Relaxed structures from a DFT study of S substituting for Si at the (114)[1-10] symmetric tilt grain boundary in C11b WSi2

They can include metastable forms and reference structures, such as a clean host or a free molecule. Learned potentials proposed many of the starting structures, and made any amorphous part.

A periodic cell (SSi95W48), relaxed in r2SCAN with the first 24 atoms held:
144
Lattice="6.8128 -5.9878 0 6.8128 5.9878 0 0 0 24.0096" pbc="T T T"
Si 7.663 -3.423 0.211
Si 5.392 2.565 0.211
Si 9.934 2.565 0.211
W 2.41 -1.005 0.593
W 6.952 -1.005 0.593
W 11.494 -1.005 0.593
Si 2.732 1.498 1.086
Si 7.274 1.498 1.086
Si 11.815 1.498 1.086
Si 4.811 -1.777 1.706
Si 9.353 -1.777 1.706
Si 7.082 4.211 1.706
Si 1.899 0.114 22.129
Si 6.441 0.114 22.129
Si 10.982 0.114 22.129
Si 6.487 -2.533 22.416
Si 4.215 3.455 22.416
Si 8.757 3.455 22.416
W 6.388 -5.093 22.952
W 4.117 0.895 22.952
W 8.659 0.895 22.952
Si 4.546 -1.522 23.356
Si 9.088 -1.522 23.356
Si 6.817 4.466 23.356
W 7.209 -5.239 2.117
W 4.937 0.749 2.117
W 9.48 0.749 2.115
Si 7.108 -2.683 2.592
Si 4.838 3.305 2.592
Si 9.38 3.306 2.593
Si 2.624 -0.099 3.072
Si 7.166 -0.099 3.073
Si 11.708 -0.099 3.072
W 4.877 -3.523 3.571
W 9.418 -3.523 3.57
W 7.146 2.465 3.57
Si 4.89 -0.939 4.099
Si 9.433 -0.937 4.096
Si 7.163 5.05 4.099
Si 7.153 -4.375 4.546
Si 4.882 1.613 4.546
Si 9.424 1.616 4.543
W 2.622 -1.805 5.064
W 7.163 -1.809 5.064
W 4.896 4.181 5.062
Si 2.62 0.755 5.559
Si 7.159 0.755 5.56
Si 11.704 0.756 5.559
Si 4.891 -2.661 6.039
Si 9.435 -2.663 6.027
Si 7.164 3.326 6.038
W 0.356 -0.084 6.532
W 4.89 -0.086 6.531
W 9.436 -0.077 6.519
Si 7.164 -3.508 7.055
Si 4.895 2.483 7.052
Si 9.435 2.485 7.056
Si 2.623 -0.926 7.541
Si 7.152 -0.928 7.537
Si 11.712 -0.923 7.532
W 2.638 1.631 8.046
W 7.164 1.619 8.034
W 11.71 1.62 8.033
Si 9.417 -1.729 8.444
Si 4.873 -1.78 8.512
Si 7.155 4.211 8.511
Si 7.182 -5.237 8.979
Si 4.921 0.748 8.976
Si 9.457 0.757 8.975
W 7.155 -2.666 9.493
W 4.834 3.331 9.489
W 9.394 3.324 9.489
Si 2.665 -0.179 10.121
Si 7.201 -0.123 10.147
Si 11.752 -0.118 10.14
Si 4.874 -3.463 10.412
S 9.434 -3.381 10.375
Si 7.14 2.52 10.418
W 9.531 -0.962 10.914
W 4.986 -0.924 10.941
W 7.257 5.074 10.936
Si 6.758 -4.497 11.383
Si 4.545 1.498 11.363
Si 9.047 1.457 11.356
Si 3.666 -2.572 12.207
Si 5.952 3.425 12.21
Si 8.184 -2.555 12.261
W 6.628 1.014 12.628
W 11.164 1.014 12.616
W 2.037 1.006 12.667
Si 1.817 -1.498 13.11
Si 6.336 -1.477 13.114
Si 10.886 -1.492 13.098
Si 6.511 -4.217 13.734
Si 4.227 1.779 13.698
Si 8.791 1.789 13.708
W 4.148 -0.749 14.113
W 8.69 -0.743 14.128
W 6.409 5.237 14.111
Si 4.228 -3.301 14.607
Si 8.762 -3.304 14.621
Si 6.497 2.683 14.606
Si 1.913 0.107 15.086
Si 6.458 0.102 15.096
Si 10.996 0.102 15.087
W 6.464 -2.463 15.591
W 4.193 3.522 15.568
W 8.738 3.529 15.579
Si 6.457 -5.051 16.115
Si 4.187 0.941 16.108
Si 8.73 0.943 16.109
Si 4.195 -1.612 16.556
Si 8.735 -1.611 16.56
Si 6.464 4.374 16.553
W 8.728 -4.183 17.077
W 6.457 1.807 17.072
W 11 1.805 17.072
Si 1.92 -0.758 17.574
Si 6.462 -0.758 17.575
Si 11.004 -0.758 17.572
Si 4.19 2.656 18.05
Si 6.461 -3.331 18.054
Si 8.734 2.656 18.052
W 4.191 0.082 18.538
W 8.733 0.082 18.54
W 13.274 0.081 18.539
Si 4.191 -2.49 19.067
Si 8.733 -2.491 19.069
Si 6.462 3.498 19.067
Si 11.008 0.923 19.549
Si 1.924 0.922 19.551
Si 6.466 0.922 19.55
W 1.92 -1.629 20.035
W 6.461 -1.629 20.037
W 11.003 -1.629 20.035
Si 6.478 -4.224 20.525
Si 4.207 1.765 20.524
Si 8.749 1.765 20.524
Si 4.176 -0.767 20.985
Si 8.718 -0.768 20.985
Si 6.447 5.22 20.985
W 4.231 -3.347 21.505
W 8.773 -3.347 21.505
W 6.502 2.641 21.504

A slab (SSi95W48), relaxed in r2SCAN with the first 24 atoms held:
144
Lattice="6.8128 -5.9878 0 6.8128 5.9878 0 0 0 37.21" pbc="T T F"
Si 1.984 0.124 16.901
Si 6.526 0.124 16.901
Si 11.068 0.124 16.901
Si 6.538 -2.527 17.208
Si 4.267 3.461 17.208
Si 8.809 3.461 17.208
W 6.48 -5.102 17.763
W 4.209 0.886 17.763
W 8.751 0.886 17.763
Si 4.564 -1.54 18.155
Si 9.106 -1.54 18.155
Si 6.835 4.448 18.155
Si 7.688 -3.392 19.041
Si 5.416 2.596 19.041
Si 9.958 2.596 19.041
W 2.389 -0.975 19.374
W 6.931 -0.975 19.374
W 11.473 -0.975 19.374
Si 2.749 1.519 19.88
Si 7.291 1.519 19.88
Si 11.833 1.519 19.88
Si 4.812 -1.76 20.519
Si 9.355 -1.76 20.519
Si 7.083 4.228 20.519
S 6.547 -5.745 6.487
Si 4.245 0.436 6.521
Si 8.854 0.437 6.519
W 1.952 0.795 7.537
W 6.55 0.785 7.529
W 11.143 0.796 7.536
Si 2.068 -1.694 7.924
Si 6.531 -1.722 7.946
Si 10.996 -1.692 7.92
Si 6.546 -4.055 8.258
Si 4.265 1.943 8.282
Si 8.823 1.94 8.285
W 4.288 -0.764 8.93
W 8.789 -0.764 8.931
W 6.541 5.241 8.873
Si 4.296 -3.307 9.287
Si 8.787 -3.307 9.288
Si 6.541 2.682 9.268
Si 2.002 0.069 9.884
Si 6.539 0.074 9.9
Si 11.079 0.069 9.883
W 6.541 -2.466 10.437
W 4.277 3.504 10.405
W 8.805 3.503 10.406
Si 6.541 -5.032 10.82
Si 8.811 0.949 10.836
Si 4.269 0.95 10.835
Si 4.269 -1.637 11.356
Si 8.812 -1.637 11.356
Si 6.54 4.342 11.353
W 8.811 -4.194 11.865
W 6.541 1.801 11.865
W 11.085 1.794 11.865
Si 1.998 -0.769 12.36
Si 6.541 -0.767 12.366
Si 11.083 -0.768 12.359
Si 6.541 -3.346 12.848
Si 4.269 2.638 12.847
Si 8.814 2.638 12.847
W 4.268 0.08 13.335
W 8.812 0.08 13.336
W 13.353 0.079 13.328
Si 4.268 -2.495 13.859
Si 8.81 -2.495 13.859
Si 6.54 3.496 13.855
Si 2.001 0.924 14.329
Si 6.542 0.926 14.329
Si 11.084 0.924 14.329
W 1.998 -1.628 14.839
W 6.539 -1.628 14.843
W 11.081 -1.628 14.839
Si 6.548 -4.224 15.323
Si 4.278 1.764 15.323
Si 8.819 1.764 15.323
Si 4.258 -0.765 15.773
Si 8.799 -0.765 15.774
Si 6.529 5.221 15.772
W 4.295 -3.345 16.299
W 8.837 -3.345 16.299
W 6.566 2.644 16.299
W 7.211 -5.22 20.923
W 4.939 0.768 20.923
W 9.482 0.768 20.923
Si 7.104 -2.66 21.407
Si 4.833 3.327 21.407
Si 9.375 3.327 21.407
Si 2.624 -0.077 21.88
Si 7.166 -0.077 21.88
Si 11.708 -0.077 21.88
W 4.871 -3.505 22.367
W 9.413 -3.505 22.367
W 7.142 2.483 22.367
Si 4.888 -0.915 22.922
Si 9.43 -0.915 22.922
Si 7.159 5.073 22.922
Si 7.147 -4.355 23.365
Si 4.876 1.633 23.365
Si 9.418 1.633 23.365
W 2.619 -1.788 23.859
W 7.161 -1.788 23.859
W 4.89 4.2 23.859
Si 2.611 0.771 24.374
Si 7.153 0.771 24.374
Si 11.695 0.771 24.374
Si 4.886 -2.641 24.848
Si 9.428 -2.641 24.848
Si 7.157 3.347 24.848
W 0.343 -0.067 25.353
W 4.885 -0.067 25.352
W 9.427 -0.067 25.352
Si 7.157 -3.502 25.863
Si 4.886 2.486 25.863
Si 9.428 2.486 25.863
Si 2.614 -0.918 26.382
Si 7.156 -0.918 26.382
Si 11.698 -0.918 26.382
W 2.616 1.642 26.795
W 7.158 1.642 26.795
W 11.7 1.642 26.795
Si 4.886 -1.793 27.327
Si 9.428 -1.793 27.327
Si 7.157 4.195 27.327
Si 7.157 -5.173 27.925
Si 4.886 0.815 27.925
Si 9.428 0.815 27.925
W 7.157 -2.631 28.288
W 4.886 3.357 28.288
W 9.428 3.357 28.288
Si 2.616 0.111 28.946
Si 7.158 0.11 28.946
Si 11.7 0.111 28.946
Si 4.885 -3.529 29.288
Si 9.427 -3.529 29.288
Si 7.156 2.459 29.288
W 4.89 -1.058 29.691
W 9.432 -1.058 29.691
W 7.161 4.93 29.691
Si 2.619 -1.387 30.715
Si 7.161 -1.386 30.715
Si 11.703 -1.386 30.715

A slab (SSi95W48), relaxed in r2SCAN with the first 24 atoms held:
144
Lattice="6.8128 -5.9878 0 6.8128 5.9878 0 0 0 37.21" pbc="T T F"
Si 1.984 0.124 16.901
Si 6.526 0.124 16.901
Si 11.068 0.124 16.901
Si 6.538 -2.527 17.208
Si 4.267 3.461 17.208
Si 8.809 3.461 17.208
W 6.48 -5.102 17.763
W 4.209 0.886 17.763
W 8.751 0.886 17.763
Si 4.564 -1.54 18.155
Si 9.106 -1.54 18.155
Si 6.835 4.448 18.155
Si 7.688 -3.392 19.041
Si 5.416 2.596 19.041
Si 9.958 2.596 19.041
W 2.389 -0.975 19.374
W 6.931 -0.975 19.374
W 11.473 -0.975 19.374
Si 2.749 1.519 19.88
Si 7.291 1.519 19.88
Si 11.833 1.519 19.88
Si 4.812 -1.76 20.519
Si 9.355 -1.76 20.519
Si 7.083 4.228 20.519
Si 6.542 -5.41 6.472
Si 4.267 0.48 6.487
Si 8.814 0.481 6.487
W 2.009 0.796 7.515
W 11.073 0.796 7.515
W 6.541 0.801 7.561
Si 1.962 -1.644 7.907
S 6.54 -1.629 7.91
Si 11.119 -1.644 7.909
Si 4.269 2.015 8.222
Si 8.812 2.015 8.222
Si 6.54 -4.209 8.446
W 4.346 -0.785 8.911
W 8.735 -0.785 8.912
W 6.541 5.227 8.964
Si 4.242 -3.329 9.3
Si 8.837 -3.33 9.3
Si 6.539 2.673 9.313
Si 2.017 0.063 9.887
Si 6.54 0.136 9.948
Si 11.063 0.063 9.887
W 6.54 -2.463 10.354
W 4.263 3.508 10.413
W 8.816 3.508 10.413
Si 4.265 0.948 10.833
Si 8.815 0.948 10.833
Si 6.54 -5.061 10.871
Si 4.271 -1.642 11.347
Si 8.808 -1.641 11.347
Si 6.54 4.351 11.361
W 8.808 -4.187 11.86
W 6.54 1.807 11.873
W 11.086 1.801 11.86
Si 1.999 -0.771 12.363
Si 6.54 -0.767 12.368
Si 11.079 -0.771 12.363
Si 6.541 -3.348 12.846
Si 4.269 2.645 12.845
Si 8.812 2.645 12.845
W 4.269 0.079 13.328
W 8.81 0.079 13.328
W 13.353 0.083 13.341
Si 4.267 -2.494 13.857
Si 8.811 -2.494 13.857
Si 6.539 3.496 13.867
Si 2.001 0.924 14.332
Si 6.541 0.925 14.333
Si 11.082 0.924 14.332
W 1.999 -1.629 14.839
W 6.539 -1.627 14.835
W 11.08 -1.629 14.839
Si 6.548 -4.223 15.324
Si 4.277 1.764 15.323
Si 8.819 1.764 15.323
Si 4.258 -0.766 15.773
Si 8.799 -0.766 15.774
Si 6.528 5.222 15.777
W 4.295 -3.344 16.297
W 8.837 -3.344 16.297
W 6.566 2.642 16.299
W 7.211 -5.22 20.922
W 4.94 0.768 20.923
W 9.482 0.768 20.922
Si 7.104 -2.661 21.407
Si 4.833 3.327 21.407
Si 9.375 3.327 21.407
Si 2.624 -0.077 21.88
Si 7.166 -0.077 21.88
Si 11.708 -0.077 21.88
W 4.871 -3.505 22.366
W 9.414 -3.505 22.367
W 7.142 2.483 22.367
Si 4.889 -0.915 22.922
Si 9.43 -0.915 22.922
Si 7.16 5.073 22.922
Si 7.147 -4.355 23.365
Si 4.877 1.633 23.365
Si 9.419 1.633 23.365
W 2.62 -1.788 23.859
W 7.162 -1.788 23.859
W 4.891 4.2 23.859
Si 2.612 0.771 24.374
Si 7.154 0.771 24.374
Si 11.696 0.771 24.374
Si 4.887 -2.641 24.848
Si 9.429 -2.641 24.848
Si 7.158 3.347 24.848
W 0.344 -0.067 25.352
W 4.886 -0.067 25.352
W 9.428 -0.067 25.352
Si 7.157 -3.502 25.862
Si 4.886 2.486 25.863
Si 9.428 2.486 25.862
Si 2.615 -0.918 26.382
Si 7.157 -0.918 26.382
Si 11.699 -0.918 26.382
W 2.617 1.642 26.795
W 7.159 1.642 26.795
W 11.701 1.642 26.795
Si 4.887 -1.793 27.327
Si 9.429 -1.794 27.327
Si 7.158 4.194 27.327
Si 7.157 -5.173 27.925
Si 4.886 0.815 27.925
Si 9.428 0.815 27.925
W 7.157 -2.631 28.287
W 4.886 3.357 28.287
W 9.428 3.357 28.287
Si 2.617 0.111 28.946
Si 7.159 0.11 28.945
Si 11.701 0.11 28.946
Si 4.885 -3.529 29.288
Si 9.427 -3.529 29.288
Si 7.156 2.459 29.288
W 4.891 -1.058 29.691
W 9.433 -1.058 29.691
W 7.162 4.93 29.691
Si 2.621 -1.387 30.715
Si 7.162 -1.387 30.714
Si 11.704 -1.387 30.715

A slab (SSi95W48), relaxed in r2SCAN with the first 24 atoms held:
144
Lattice="6.8128 -5.9878 0 6.8128 5.9878 0 0 0 37.21" pbc="T T F"
Si 1.984 0.124 16.901
Si 6.526 0.124 16.901
Si 11.068 0.124 16.901
Si 6.538 -2.527 17.208
Si 4.267 3.461 17.208
Si 8.809 3.461 17.208
W 6.48 -5.102 17.763
W 4.209 0.886 17.763
W 8.751 0.886 17.763
Si 4.564 -1.54 18.155
Si 9.106 -1.54 18.155
Si 6.835 4.448 18.155
Si 7.688 -3.392 19.041
Si 5.416 2.596 19.041
Si 9.958 2.596 19.041
W 2.389 -0.975 19.374
W 6.931 -0.975 19.374
W 11.473 -0.975 19.374
Si 2.749 1.519 19.88
Si 7.291 1.519 19.88
Si 11.833 1.519 19.88
Si 4.812 -1.76 20.519
Si 9.355 -1.76 20.519
Si 7.083 4.228 20.519
Si 6.554 -5.511 6.497
Si 4.283 0.477 6.497
Si 8.825 0.476 6.497
W 2.011 0.802 7.522
W 6.553 0.802 7.522
W 11.095 0.802 7.522
Si 1.989 -1.669 7.926
Si 6.531 -1.669 7.926
Si 11.073 -1.669 7.926
Si 6.547 -4.018 8.268
Si 4.276 1.97 8.268
Si 8.818 1.97 8.268
W 4.269 -0.77 8.922
W 8.811 -0.77 8.922
W 6.54 5.218 8.922
Si 4.272 -3.313 9.294
Si 8.814 -3.313 9.293
Si 6.543 2.674 9.293
Si 1.999 0.069 9.887
Si 6.541 0.069 9.887
Si 11.083 0.069 9.887
W 6.542 -2.484 10.414
W 4.271 3.503 10.414
W 8.813 3.503 10.414
Si 6.541 -5.044 10.833
Si 4.27 0.944 10.833
Si 8.812 0.944 10.833
Si 4.27 -1.64 11.351
Si 8.812 -1.64 11.351
Si 6.541 4.347 11.351
W 8.813 -4.191 11.864
W 6.542 1.797 11.864
W 11.084 1.797 11.864
Si 1.999 -0.769 12.36
Si 6.541 -0.769 12.36
Si 11.083 -0.769 12.36
Si 6.542 -3.347 12.845
Si 4.271 2.641 12.845
Si 8.813 2.641 12.845
W 4.27 0.079 13.333
W 8.812 0.079 13.333
W 13.354 0.079 13.333
Si 4.269 -2.494 13.857
Si 8.811 -2.494 13.857
Si 6.54 3.494 13.857
Si 2.001 0.923 14.329
Si 6.542 0.923 14.329
Si 11.084 0.923 14.329
W 1.998 -1.629 14.84
W 6.54 -1.629 14.84
W 11.082 -1.629 14.841
Si 6.549 -4.224 15.323
Si 4.278 1.764 15.323
Si 8.82 1.764 15.323
Si 4.258 -0.766 15.773
Si 8.8 -0.766 15.773
Si 6.529 5.222 15.773
W 4.295 -3.345 16.298
W 8.837 -3.345 16.299
W 6.566 2.643 16.298
W 7.21 -5.219 20.923
W 4.938 0.768 20.923
W 9.481 0.767 20.919
Si 7.105 -2.657 21.413
Si 4.832 3.327 21.408
Si 9.374 3.328 21.406
Si 2.622 -0.076 21.882
Si 7.164 -0.078 21.882
Si 11.707 -0.077 21.879
W 4.869 -3.503 22.367
W 9.413 -3.505 22.37
W 7.141 2.481 22.362
Si 4.888 -0.917 22.924
Si 9.43 -0.92 22.916
Si 7.157 5.075 22.924
Si 7.147 -4.352 23.367
Si 4.875 1.63 23.367
Si 9.415 1.632 23.359
W 2.617 -1.784 23.854
W 7.159 -1.786 23.862
W 4.888 4.2 23.856
Si 2.609 0.772 24.383
Si 7.15 0.761 24.374
Si 11.695 0.769 24.366
Si 7.152 3.341 24.842
Si 4.886 -2.637 24.853
Si 9.42 -2.641 24.858
W 9.436 -0.073 25.34
W 0.333 -0.056 25.358
W 4.876 -0.074 25.365
Si 9.426 2.491 25.837
Si 7.164 -3.483 25.868
Si 4.879 2.474 25.857
Si 2.62 -0.913 26.379
Si 11.69 -0.923 26.374
Si 7.159 -0.85 26.458
W 2.614 1.639 26.817
W 11.681 1.64 26.802
W 7.156 1.697 26.763
Si 4.937 -1.804 27.337
Si 9.452 -1.796 27.331
Si 7.174 4.212 27.303
Si 9.362 0.791 27.849
Si 7.133 -5.165 27.938
Si 4.931 0.747 27.969
W 7.208 -2.619 28.286
W 4.931 3.316 28.283
W 9.456 3.365 28.264
Si 11.621 0.059 28.912
Si 2.499 0.14 29.038
Si 7.293 2.367 29.202
Si 5.071 -3.585 29.29
Si 9.544 -3.513 29.315
W 4.571 -1.191 29.717
W 9.3 -0.999 29.683
W 7.008 4.866 29.676
Si 6.906 -1.151 30.451
Si 2.373 -1.499 30.737
Si 11.525 -1.45 30.692
S 7.918 0.783 30.739
